Relaxed structures from a DFT study of these cases:
- the reaction O-H* + MoOCl4 → O-MoOCl3* + HCl at a full inhibitor layer of acetic acid (bound by AcOH + OH* → C2H3O2* + H2O; 3.4 per nm²), less one molecule per cell, on amorphous SiO2 with 4.1 OH per nm²
- MoOCl4 adsorbed on a full inhibitor layer of acetic acid (bound by AcOH + OH* → C2H3O2* + H2O; 3.4 per nm²), less one molecule per cell, on amorphous SiO2 with 4.1 OH per nm²
- the reaction O-H* + MoOCl4 → O-MoOCl3* + HCl at a full inhibitor layer of acetic acid (bound by AcOH + OH* → C2H3O2* + H2O; 3.4 per nm²) on amorphous SiO2 with 4.1 OH per nm²
- the reaction [C2H3O2]* + MoOCl4 → Cl* + [C2H3O2]MoOCl3 at a full inhibitor layer of acetic acid (bound by AcOH + OH* → C2H3O2* + H2O; 3.4 per nm²), less one molecule per cell, on amorphous SiO2 with 4.1 OH per nm²
- the reaction [C2H3O2]* + MoOCl4 → Cl* + [C2H3O2]MoOCl3 at a full inhibitor layer of acetic acid (bound by AcOH + OH* → C2H3O2* + H2O; 3.4 per nm²) on amorphous SiO2 with 4.1 OH per nm²
- MoOCl4 adsorbed on a full inhibitor layer of acetic acid (bound by AcOH + OH* → C2H3O2* + H2O; 3.4 per nm²) on amorphous SiO2 with 4.1 OH per nm²

They can include metastable forms and reference structures, such as a clean host or a free molecule. Learned potentials proposed many of the starting structures, and made any amorphous part.

A slab (C8Cl4H20MoO65Si29), relaxed in r2SCAN+rVV10 with the first 34 atoms held:
127
Lattice="12.0481 0 0 -0.1842 12.0409 0 0 0 27.5" pbc="T T F"
H 6.495 8.504 6
H 1.397 2.37 6.221
H 5.891 4.253 6.189
H 11.44 11.547 6.235
O 0.269 11.591 6.618
O 0.771 2.226 6.933
O 8.161 3.645 7.092
H 10.633 4.226 7.212
Si 6.606 3.958 7.436
Si 6.571 8.685 7.449
Si 0.771 0.764 7.654
O 7.192 10.182 7.743
H 2.94 4.14 7.884
Si 9.444 3.98 8.027
O 5.941 2.668 8.148
O 7.549 7.546 8.092
O 5.076 8.57 8.086
O 2.237 0.405 8.21
O 6.488 5.182 8.481
O 9.145 0.083 8.704
O 11.695 0.874 8.784
O 9.067 5.368 8.81
O 3.884 10.753 8.875
O 9.703 2.679 8.951
Si 7.654 6.183 8.968
Si 7.948 10.878 9
Si 3.326 0.06 9.347
Si 10.2 1.178 9.301
Si 4.285 9.267 9.312
O 8.806 9.659 9.647
O 2.968 8.441 9.835
O 6.863 11.426 10.101
O 5.329 9.28 10.562
O 2.308 11.819 10.685
Si 3.005 4.3 9.328
O 2.997 5.894 9.47
O 4.469 1.166 9.66
Si 5.351 2.521 9.656
O 4.377 3.754 9.986
O 1.8 3.574 10.134
O 7.314 6.462 10.519
Si 2.844 7.024 10.586
O 6.535 2.642 10.767
O 10.341 1.108 10.906
Si 9.207 9.483 11.216
O 1.415 6.781 11.313
O 10.69 10.022 11.496
O 11.746 3.292 11.556
O 4.142 7.033 11.578
O 9.039 3.188 11.747
Si 1.32 3.315 11.664
O 9.018 7.971 11.735
Si 7.11 11.486 11.712
Si 10.459 2.391 11.903
Si 4.979 8.398 11.919
Si 7.598 2.468 11.969
Si 7.678 7.083 11.958
Si 2.014 0.288 12.138
O 7.905 0.885 12.077
O 8.201 10.383 12.091
O 1.97 1.919 12.21
O 0.331 11.816 12.381
O 6.418 7.96 12.518
O 1.763 4.569 12.616
O 5.884 11.25 12.744
Si 1.224 6.102 12.792
Si 11.413 10.614 12.814
O 4.007 9.233 12.899
O 7.984 5.926 13.029
O 2.784 11.599 13.225
O 10.725 1.851 13.395
O 11.76 6.058 13.402
O 0.198 9.362 13.393
O 7.058 2.868 13.451
O 1.959 7.233 13.713
O 10.349 11.279 13.876
H 5.554 4.954 14.03
Si 3.366 10.276 13.964
Si 10.238 0.741 14.438
H 5.04 6.585 14.425
Si 1.143 8.483 14.38
Si 5.904 11.362 14.385
Si 8.539 5.728 14.533
O 9.162 4.243 14.634
O 6.133 0.868 14.789
O 8.709 1.092 14.818
Si 7.328 1.94 14.766
C 5.161 5.579 14.834
Si 11.289 6.495 14.908
O 9.712 6.814 14.86
O 2.268 9.52 14.892
O 7.179 10.474 14.933
O 4.544 10.737 14.955
H 4.198 5.207 15.173
O 0.1 7.785 15.415
H 9.373 3.943 15.544
O 1.587 4.954 15.555
O 7.398 6.027 15.656
O 11.09 0.911 15.819
Cl 1.896 1.024 15.83
H 9.439 9.557 15.777
O 11.476 5.296 16.037
C 6.12 5.636 15.979
O 7.13 2.812 16.135
C 7.61 10.547 16.234
C 0.647 4.749 16.284
H 8.203 8.529 16.464
C 8.65 9.523 16.529
O -0.005 10.588 16.753
O 7.167 11.36 17.001
Mo 0.167 0.166 17.103
O 9.054 3.314 17.145
O 5.854 5.422 17.125
C 7.881 2.987 17.234
H 11.845 3.254 17.533
C 0.658 3.928 17.526
H 9.054 9.68 17.526
H 1.595 3.389 17.613
H 0.521 4.59 18.384
H 6.825 1.719 18.52
C 7.143 2.764 18.496
H 6.247 3.386 18.487
H 9.638 4.383 18.519
Cl 10.497 0.428 18.598
Cl 1.602 0.364 18.882
H 7.766 2.996 19.355
Cl 9.911 5.196 19.499

A slab (C8Cl3H19MoO65Si29), relaxed in r2SCAN+rVV10 with the first 34 atoms held:
125
Lattice="12.0481 0 0 -0.1842 12.0409 0 0 0 27.5" pbc="T T F"
H 6.495 8.504 6
H 1.397 2.37 6.221
H 5.891 4.253 6.189
H 11.44 11.547 6.235
O 0.269 11.591 6.618
O 0.771 2.226 6.933
O 8.161 3.645 7.092
H 10.633 4.226 7.212
Si 6.606 3.958 7.436
Si 6.571 8.685 7.449
Si 0.771 0.764 7.654
O 7.192 10.182 7.743
H 2.94 4.14 7.884
Si 9.444 3.98 8.027
O 5.941 2.668 8.148
O 7.549 7.546 8.092
O 5.076 8.57 8.086
O 2.237 0.405 8.21
O 6.488 5.182 8.481
O 9.145 0.083 8.704
O 11.695 0.874 8.784
O 9.067 5.368 8.81
O 3.884 10.753 8.875
O 9.703 2.679 8.951
Si 7.654 6.183 8.968
Si 7.948 10.878 9
Si 3.326 0.06 9.347
Si 10.2 1.178 9.301
Si 4.285 9.267 9.312
O 8.806 9.659 9.647
O 2.968 8.441 9.835
O 6.863 11.426 10.101
O 5.329 9.28 10.562
O 2.308 11.819 10.685
Si 3.004 4.3 9.329
O 2.994 5.894 9.473
O 4.469 1.166 9.661
Si 5.352 2.522 9.656
O 4.376 3.753 9.986
O 1.8 3.575 10.136
O 7.312 6.463 10.518
Si 2.845 7.025 10.588
O 6.536 2.645 10.767
O 10.344 1.108 10.905
Si 9.205 9.481 11.216
O 1.417 6.785 11.32
O 10.69 10.016 11.492
O 11.748 3.292 11.562
O 4.142 7.035 11.58
O 9.043 3.188 11.747
Si 1.321 3.315 11.667
O 9.014 7.97 11.737
Si 7.111 11.488 11.712
Si 10.461 2.389 11.906
Si 4.979 8.4 11.92
Si 7.601 2.468 11.967
Si 7.674 7.082 11.959
Si 2.014 0.289 12.137
O 7.911 0.886 12.067
O 8.201 10.382 12.092
O 1.972 1.919 12.211
O 0.33 11.816 12.373
O 6.417 7.962 12.52
O 1.766 4.568 12.62
O 5.885 11.261 12.748
Si 1.227 6.1 12.795
Si 11.42 10.608 12.805
O 4.007 9.238 12.897
O 7.972 5.924 13.031
O 2.78 11.602 13.228
O 10.729 1.842 13.395
O 11.763 6.057 13.405
O 0.217 9.358 13.373
O 7.063 2.862 13.451
O 1.964 7.222 13.727
O 10.358 11.265 13.873
Si 3.367 10.279 13.964
H 5.581 4.859 14.085
Si 10.236 0.727 14.431
H 5.06 6.501 14.418
Si 1.149 8.484 14.376
Si 5.903 11.372 14.389
Si 8.547 5.719 14.527
O 9.197 4.248 14.607
O 6.13 0.875 14.804
O 8.703 1.064 14.796
Si 7.335 1.938 14.768
O 9.704 6.829 14.841
C 5.186 5.512 14.865
Si 11.281 6.509 14.903
O 2.271 9.52 14.892
O 7.176 10.477 14.933
O 4.543 10.743 14.956
H 4.224 5.148 15.218
O 0.093 7.8 15.407
H 9.404 3.911 15.509
O 1.555 4.91 15.599
O 7.42 5.997 15.67
O 11.079 0.895 15.819
Cl 1.882 1.086 15.822
H 9.458 9.593 15.755
C 6.145 5.612 16.007
O 7.185 2.819 16.135
O 11.451 5.333 16.054
C 7.614 10.546 16.229
C 0.6 4.752 16.32
H 8.241 8.534 16.429
C 8.671 9.535 16.509
O 0.05 10.595 16.717
O 7.165 11.345 17.009
Mo 0.182 0.168 17.086
O 9.192 3.203 17.053
C 8.019 2.935 17.199
O 5.878 5.442 17.161
H 9.075 9.686 17.506
H 11.719 3.319 17.587
C 0.562 3.952 17.578
H 1.477 3.379 17.689
H 0.453 4.638 18.421
H 6.942 1.704 18.514
C 7.329 2.725 18.493
H 6.478 3.405 18.547
Cl 10.518 0.357 18.6
Cl 1.621 0.385 18.863
H 8.015 2.893 19.318

A slab (C8H20O64Si29), relaxed in r2SCAN+rVV10 with the first 34 atoms held:
121
Lattice="12.0481 0 0 -0.1842 12.0409 0 0 0 27.5" pbc="T T F"
H 6.495 8.504 6
H 1.397 2.37 6.221
H 5.891 4.253 6.189
H 11.44 11.547 6.235
O 0.269 11.591 6.618
O 0.771 2.226 6.933
O 8.161 3.645 7.092
H 10.633 4.226 7.212
Si 6.606 3.958 7.436
Si 6.571 8.685 7.449
Si 0.771 0.764 7.654
O 7.192 10.182 7.743
H 2.94 4.14 7.884
Si 9.444 3.98 8.027
O 5.941 2.668 8.148
O 7.549 7.546 8.092
O 5.076 8.57 8.086
O 2.237 0.405 8.21
O 6.488 5.182 8.481
O 9.145 0.083 8.704
O 11.695 0.874 8.784
O 9.067 5.368 8.81
O 3.884 10.753 8.875
O 9.703 2.679 8.951
Si 7.654 6.183 8.968
Si 7.948 10.878 9
Si 3.326 0.06 9.347
Si 10.2 1.178 9.301
Si 4.285 9.267 9.312
O 8.806 9.659 9.647
O 2.968 8.441 9.835
O 6.863 11.426 10.101
O 5.329 9.28 10.562
O 2.308 11.819 10.685
Si 2.999 4.299 9.332
O 2.975 5.892 9.492
O 4.467 1.168 9.661
Si 5.352 2.523 9.659
O 4.375 3.757 9.982
O 1.799 3.579 10.148
O 7.312 6.458 10.522
Si 2.838 7.032 10.596
O 6.523 2.643 10.784
O 10.339 1.101 10.899
Si 9.209 9.479 11.213
O 1.407 6.816 11.34
O 10.695 10.005 11.48
O 11.738 3.294 11.553
O 4.131 7.042 11.593
O 9.04 3.189 11.719
Si 1.306 3.316 11.674
O 9.015 7.966 11.735
Si 7.115 11.481 11.712
Si 10.453 2.381 11.9
Si 4.975 8.408 11.922
Si 7.61 2.46 11.967
Si 7.674 7.083 11.961
Si 2.003 0.295 12.133
O 7.91 0.878 12.068
O 8.201 10.373 12.091
O 1.968 1.926 12.217
O 0.318 11.826 12.345
O 6.41 7.957 12.522
O 1.748 4.577 12.632
O 5.89 11.243 12.748
Si 1.205 6.106 12.795
Si 11.429 10.604 12.79
O 3.995 9.252 12.89
O 7.982 5.936 13.047
O 0.283 9.356 13.295
O 2.751 11.62 13.252
O 10.704 1.817 13.367
O 11.759 6.052 13.449
O 7.122 2.843 13.472
O 1.952 7.176 13.783
O 10.375 11.227 13.872
H 5.657 4.778 14.032
Si 3.362 10.294 13.963
H 5.155 6.437 14.309
Si 1.153 8.498 14.356
Si 5.918 11.351 14.389
Si 10.336 0.705 14.466
Si 8.564 5.716 14.536
O 9.259 4.268 14.616
O 6.189 0.85 14.805
O 8.777 1.024 14.841
Si 7.415 1.891 14.77
C 5.242 5.456 14.78
Si 11.283 6.544 14.936
O 9.702 6.838 14.88
O 2.28 9.515 14.894
O 7.173 10.434 14.939
O 4.54 10.755 14.952
H 4.261 5.112 15.095
O 0.124 3.472 15.435
O 0.055 7.882 15.382
H 9.386 3.895 15.521
O 11.301 0.86 15.743
O 7.43 5.947 15.69
H 9.476 9.639 15.746
H 11.724 1.739 15.788
C 6.147 5.556 15.965
O 7.239 2.796 16.125
O 11.612 5.511 16.176
C 7.602 10.519 16.236
C -0.049 4.237 16.356
H 8.319 8.545 16.474
C 8.709 9.564 16.518
O 7.105 11.286 17.02
O 9.199 3.28 17.082
O 5.827 5.367 17.104
C 8.044 2.925 17.199
H 9.124 9.759 17.502
C 0.16 3.917 17.798
H 0.298 2.847 17.93
H 1.051 4.447 18.143
H 6.997 1.585 18.433
H 11.362 4.268 18.384
C 7.357 2.617 18.477
H 6.487 3.271 18.563
H 8.03 2.756 19.317

A slab (C8Cl4H20MoO65Si29), relaxed in r2SCAN+rVV10 with the first 34 atoms held:
127
Lattice="12.0481 0 0 -0.1842 12.0409 0 0 0 27.5" pbc="T T F"
H 6.495 8.504 6
H 1.397 2.37 6.221
H 5.891 4.253 6.189
H 11.44 11.547 6.235
O 0.269 11.591 6.618
O 0.771 2.226 6.933
O 8.161 3.645 7.092
H 10.633 4.226 7.212
Si 6.606 3.958 7.436
Si 6.571 8.685 7.449
Si 0.771 0.764 7.654
O 7.192 10.182 7.743
H 2.94 4.14 7.884
Si 9.444 3.98 8.027
O 5.941 2.668 8.148
O 7.549 7.546 8.092
O 5.076 8.57 8.086
O 2.237 0.405 8.21
O 6.488 5.182 8.481
O 9.145 0.083 8.704
O 11.695 0.874 8.784
O 9.067 5.368 8.81
O 3.884 10.753 8.875
O 9.703 2.679 8.951
Si 7.654 6.183 8.968
Si 7.948 10.878 9
Si 3.326 0.06 9.347
Si 10.2 1.178 9.301
Si 4.285 9.267 9.312
O 8.806 9.659 9.647
O 2.968 8.441 9.835
O 6.863 11.426 10.101
O 5.329 9.28 10.562
O 2.308 11.819 10.685
Si 2.997 4.3 9.331
O 2.972 5.893 9.487
O 4.466 1.169 9.662
Si 5.351 2.524 9.658
O 4.372 3.756 9.983
O 1.795 3.576 10.144
O 7.317 6.462 10.52
Si 2.839 7.031 10.596
O 6.522 2.648 10.782
O 10.338 1.104 10.901
Si 9.221 9.49 11.211
O 1.41 6.802 11.342
O 10.704 10.023 11.482
O 11.737 3.296 11.557
O 4.136 7.036 11.586
O 9.034 3.19 11.728
Si 1.305 3.316 11.669
O 9.026 7.977 11.726
Si 7.117 11.481 11.71
Si 10.449 2.384 11.903
Si 4.982 8.399 11.923
Si 7.599 2.469 11.974
Si 7.689 7.09 11.953
Si 2.014 0.293 12.138
O 7.893 0.884 12.078
O 8.216 10.387 12.088
O 1.967 1.926 12.22
O 0.34 11.808 12.384
O 6.421 7.954 12.518
O 1.765 4.569 12.63
O 5.896 11.214 12.742
Si 1.225 6.103 12.806
Si 11.418 10.604 12.813
O 3.992 9.248 12.879
O 8.043 5.938 13.019
O 2.792 11.641 13.247
O 0.224 9.334 13.343
O 10.698 1.829 13.374
O 7.1 2.859 13.473
O 11.797 6.019 13.492
O 1.97 7.198 13.766
O 10.355 11.249 13.874
Si 3.372 10.294 13.951
Si 1.157 8.494 14.37
Si 5.927 11.332 14.381
Si 10.316 0.723 14.476
H 4.507 3.863 14.47
Si 8.58 5.767 14.528
H 2.831 3.28 14.699
O 9.188 4.291 14.705
O 6.168 0.84 14.768
Si 7.381 1.901 14.766
O 8.757 1.059 14.851
O 9.747 6.856 14.87
O 2.265 9.548 14.874
O 7.199 10.448 14.94
Si 11.322 6.522 14.976
O 4.554 10.729 14.951
C 3.788 3.45 15.184
O 0.112 7.843 15.431
O 0.091 3.447 15.502
H 4.212 2.513 15.551
H 9.264 3.936 15.625
O 11.272 0.87 15.759
H 11.69 1.755 15.813
Cl 7.05 6.165 15.809
H 9.525 9.747 15.758
O 7.114 2.755 16.141
O 11.562 5.485 16.227
C 7.618 10.56 16.239
C 3.633 4.397 16.308
C 11.897 4.199 16.42
H 8.413 8.625 16.512
C 8.765 9.658 16.534
O 2.57 4.968 16.622
Cl 4.04 7.572 16.726
O 4.673 4.68 17.046
O 7.081 11.309 17.014
O 9.024 3.322 17.15
C 7.869 2.953 17.231
H 9.176 9.89 17.513
C 11.928 3.842 17.865
H -0.007 2.769 17.989
H 0.727 4.354 18.324
H 11.02 4.187 18.353
Mo 3.794 5.989 18.351
H 6.92 1.621 18.541
C 7.143 2.69 18.499
H 6.189 3.217 18.484
Cl 2.004 7.048 19.241
O 5.136 6.358 19.253
H 7.743 2.987 19.353
Cl 3.217 4.043 19.47

A slab (C6ClH17O62Si29), relaxed in r2SCAN+rVV10 with the first 34 atoms held:
115
Lattice="12.0481 0 0 -0.1842 12.0409 0 0 0 27.5" pbc="T T F"
H 6.495 8.504 6
H 1.397 2.37 6.221
H 5.891 4.253 6.189
H 11.44 11.547 6.235
O 0.269 11.591 6.618
O 0.771 2.226 6.933
O 8.161 3.645 7.092
H 10.633 4.226 7.212
Si 6.606 3.958 7.436
Si 6.571 8.685 7.449
Si 0.771 0.764 7.654
O 7.192 10.182 7.743
H 2.94 4.14 7.884
Si 9.444 3.98 8.027
O 5.941 2.668 8.148
O 7.549 7.546 8.092
O 5.076 8.57 8.086
O 2.237 0.405 8.21
O 6.488 5.182 8.481
O 9.145 0.083 8.704
O 11.695 0.874 8.784
O 9.067 5.368 8.81
O 3.884 10.753 8.875
O 9.703 2.679 8.951
Si 7.654 6.183 8.968
Si 7.948 10.878 9
Si 3.326 0.06 9.347
Si 10.2 1.178 9.301
Si 4.285 9.267 9.312
O 8.806 9.659 9.647
O 2.968 8.441 9.835
O 6.863 11.426 10.101
O 5.329 9.28 10.562
O 2.308 11.819 10.685
Si 2.996 4.299 9.332
O 2.966 5.893 9.489
O 4.466 1.169 9.661
Si 5.352 2.525 9.661
O 4.374 3.759 9.979
O 1.796 3.575 10.147
O 7.315 6.461 10.52
Si 2.838 7.032 10.596
O 6.518 2.647 10.793
O 10.332 1.099 10.899
Si 9.214 9.483 11.211
O 1.406 6.818 11.341
O 11.733 3.289 11.549
O 10.702 10.007 11.473
O 4.135 7.037 11.585
O 9.034 3.188 11.726
Si 1.302 3.314 11.672
O 9.019 7.972 11.732
Si 7.115 11.481 11.711
Si 10.447 2.379 11.899
Si 4.978 8.4 11.923
Si 7.6 2.466 11.981
Si 7.679 7.087 11.956
Si 2.008 0.296 12.134
O 7.898 0.882 12.075
O 8.213 10.384 12.089
O 1.967 1.926 12.217
O 0.322 11.828 12.346
O 6.416 7.957 12.519
O 1.735 4.576 12.629
O 5.893 11.227 12.747
Si 1.202 6.107 12.794
Si 11.432 10.605 12.784
O 3.989 9.249 12.88
O 8.017 5.932 13.025
O 0.282 9.354 13.291
O 2.758 11.621 13.252
O 10.701 1.82 13.369
O 11.753 6.057 13.45
O 7.126 2.846 13.492
O 1.947 7.176 13.784
O 10.378 11.227 13.866
Si 3.364 10.288 13.957
Si 1.154 8.499 14.353
Si 5.92 11.338 14.385
Si 10.334 0.702 14.463
Si 8.556 5.736 14.528
O 9.225 4.283 14.665
O 6.185 0.838 14.799
O 8.774 1.013 14.841
Si 7.409 1.88 14.775
Si 11.284 6.552 14.936
O 9.701 6.848 14.886
O 2.278 9.518 14.891
O 7.186 10.435 14.937
O 4.545 10.74 14.949
O 0.108 3.478 15.43
O 0.055 7.888 15.384
H 9.349 3.908 15.572
O 11.295 0.856 15.744
H 9.53 9.731 15.701
H 11.716 1.735 15.789
Cl 7.02 6.057 15.832
O 7.246 2.722 16.178
O 11.609 5.519 16.179
C 7.628 10.531 16.224
C -0.052 4.244 16.352
H 8.432 8.593 16.45
C 8.782 9.627 16.487
O 7.108 11.271 17.022
O 9.226 3.23 17.083
C 8.084 2.832 17.217
H 9.207 9.841 17.464
C 0.171 3.923 17.793
H 0.357 2.86 17.918
H 1.03 4.495 18.148
H 11.352 4.229 18.376
H 7.267 1.357 18.459
C 7.47 2.43 18.509
H 6.51 2.932 18.63
H 8.136 2.655 19.338

A molecule (C2Cl3H3MoO3), relaxed in r2SCAN+rVV10:
12
C2Cl3H3MoO3
C 0.141 -1.373 -1.743
C -0.023 -0.45 -0.594
O 1.009 -0.148 0.127
O -1.111 0.068 -0.264
H 0.54 -2.323 -1.385
H 0.875 -0.957 -2.434
H -0.808 -1.527 -2.246
Mo 0.017 1.117 1.459
O 1.39 1.447 2.324
Cl 0.255 2.703 -0.182
Cl -0.601 -0.819 2.524
Cl -1.685 2.263 2.413
